Relaxed structures: ZnO/Mg0.375Cd0.1875Zn0.4375O on ZnO(10−10)

Each layer is strained to the substrate's lattice, and an alloy is one quasirandom cell.

A superlattice of the two layers (Cd6Mg12O64Zn46), relaxed in r2SCAN:
128
Lattice="10.428 0 0 0 6.456 0 0 0 22.9108" pbc="T T T"
O 0.687 1.605 0.854
Zn 3.874 1.593 0.864
O 5.847 1.606 0.853
Zn 9.121 1.587 0.924
Zn 3.948 4.817 0.935
O 5.921 4.837 0.889
Zn 9.029 4.864 0.973
O 0.57 4.838 1.114
Zn 6.495 0.021 1.835
O 3.254 3.203 1.827
Zn 6.499 3.196 1.827
O 3.255 6.438 1.827
Zn 1.275 0.027 1.908
O 8.463 0.027 1.923
Zn 1.271 3.188 1.895
O 8.473 3.197 1.865
Zn 3.895 3.212 3.695
O 5.872 3.215 3.703
Zn 9.102 3.212 3.731
Zn 3.892 6.434 3.697
O 5.866 6.444 3.71
O 0.658 0.002 3.77
O 0.652 3.204 3.759
Zn 9.109 6.449 3.768
O 3.268 1.597 4.627
O 3.266 4.823 4.644
Zn 1.294 1.606 4.7
Zn 6.497 1.6 4.657
O 8.469 1.611 4.686
Zn 1.286 4.825 4.679
Zn 6.497 4.828 4.656
O 8.474 4.825 4.678
Zn 3.904 1.605 6.483
O 5.877 1.612 6.534
Zn 9.104 1.614 6.542
Zn 3.894 4.839 6.518
O 5.872 4.844 6.534
Zn 9.108 4.845 6.542
O 0.651 1.614 6.553
O 0.659 4.843 6.55
O 3.266 0.011 7.436
O 3.266 3.206 7.425
Zn 1.289 0.004 7.487
Zn 6.497 0.001 7.49
O 8.472 0.001 7.483
Zn 1.291 3.225 7.481
Zn 6.496 3.228 7.482
O 8.47 3.23 7.469
O 0.645 0.043 9.347
Zn 3.899 0.039 9.298
Zn 9.097 0.031 9.349
O 0.653 3.21 9.342
Zn 3.892 3.199 9.285
Zn 9.11 3.221 9.322
O 5.878 0.014 9.375
O 5.869 3.24 9.359
O 3.187 4.847 10.068
Zn 1.291 1.628 10.323
O 3.284 1.623 10.325
Zn 6.478 1.638 10.343
O 8.457 1.641 10.288
Zn 6.548 4.846 10.291
O 8.522 4.84 10.264
Zn 1.223 4.855 10.253
Zn 9.124 1.655 12.137
Cd 3.893 4.782 12.101
Zn 9.124 4.846 12.139
O 0.698 4.858 12.15
O 0.67 1.622 12.196
Zn 3.89 1.643 12.219
O 5.872 1.648 12.225
O 6.063 4.841 12.197
O 8.429 0.028 12.956
Mg 1.314 0.008 13.101
Mg 6.488 0.03 13.148
Mg 1.208 3.246 13.148
O 3.271 0.079 13.223
Zn 6.564 3.226 13.204
O 8.551 3.246 13.183
O 3.16 3.125 13.281
O 0.614 3.395 15
O 0.815 6.32 14.959
Cd 9.075 6.427 15.014
Mg 3.942 3.229 15.059
O 5.902 3.261 15.071
Zn 9.08 3.275 15.101
Zn 3.945 6.42 15.065
O 5.963 6.448 15.057
O 3.447 1.608 15.965
Cd 1.255 1.641 16.082
Zn 6.498 1.637 16.056
O 8.491 1.725 16.144
Mg 1.342 4.845 16.077
O 3.334 4.81 16.091
Mg 6.438 4.848 16.113
O 8.378 4.752 16.182
O 6.103 1.617 17.996
Zn 9.063 1.64 18.02
O 0.704 4.846 17.952
Zn 3.873 4.859 18.015
O 5.855 4.86 17.998
Zn 9.146 4.856 17.969
Cd 3.924 1.543 18.057
O 0.633 1.634 18.15
O 8.439 3.281 18.877
Mg 1.287 3.267 18.992
Mg 6.496 3.272 18.97
Mg 1.178 6.437 19.02
Zn 6.563 6.427 18.991
O 8.552 6.446 19.018
O 3.248 3.33 19.086
O 3.136 6.303 19.134
O 5.886 0.016 20.852
Zn 9.066 0.022 20.942
O 0.603 0.114 20.875
O 0.811 3.132 20.854
Zn 3.936 3.2 20.928
O 5.949 3.205 20.871
Cd 9.071 3.224 20.936
Mg 3.932 6.411 20.908
Mg 1.332 1.603 21.898
O 3.312 1.56 21.869
Mg 6.446 1.59 21.892
O 3.513 4.825 21.941
Zn 6.436 4.859 21.88
O 8.38 1.495 22.031
Cd 1.323 4.873 22.005
O 8.416 4.976 22.027
